Relaxed point defects in Zr2Al (P63/mmc)

Each is one defect in a periodic cell, named by the atoms that it adds and removes. Nearby atoms may have rearranged, and its site needn't be the most stable one. Unless it was free, the lattice is the bulk crystal's, which may come from another functional.

One interstitial O atom (Al6OZr12), relaxed in r2SCAN with the lattice free:
19
Lattice="0.0744 -0.043 5.9421 7.3733 4.2159 0.0628 -0.0357 8.4934 -0.0627" pbc="T T T"
Zr 0.295 8.344 0.07
Zr 5.044 5.602 1.027
Zr 0.056 5.613 1.472
Al 2.557 7.038 1.498
Zr 2.541 9.916 1.472
Al 0.071 2.787 1.574
Al 4.995 11.317 1.574
Zr 0.069 0.002 2.945
Zr 2.51 4.208 2.978
Zr 4.984 8.494 2.978
Al 4.793 5.747 4.005
Al 0.042 5.582 4.441
Zr 2.464 7.092 4.424
Al 2.596 1.45 4.503
Zr 5.058 2.93 4.63
Zr 7.365 6.926 4.63
O 6.237 4.914 4.916
Zr 2.494 4.245 5.899
Zr 4.944 8.489 5.899
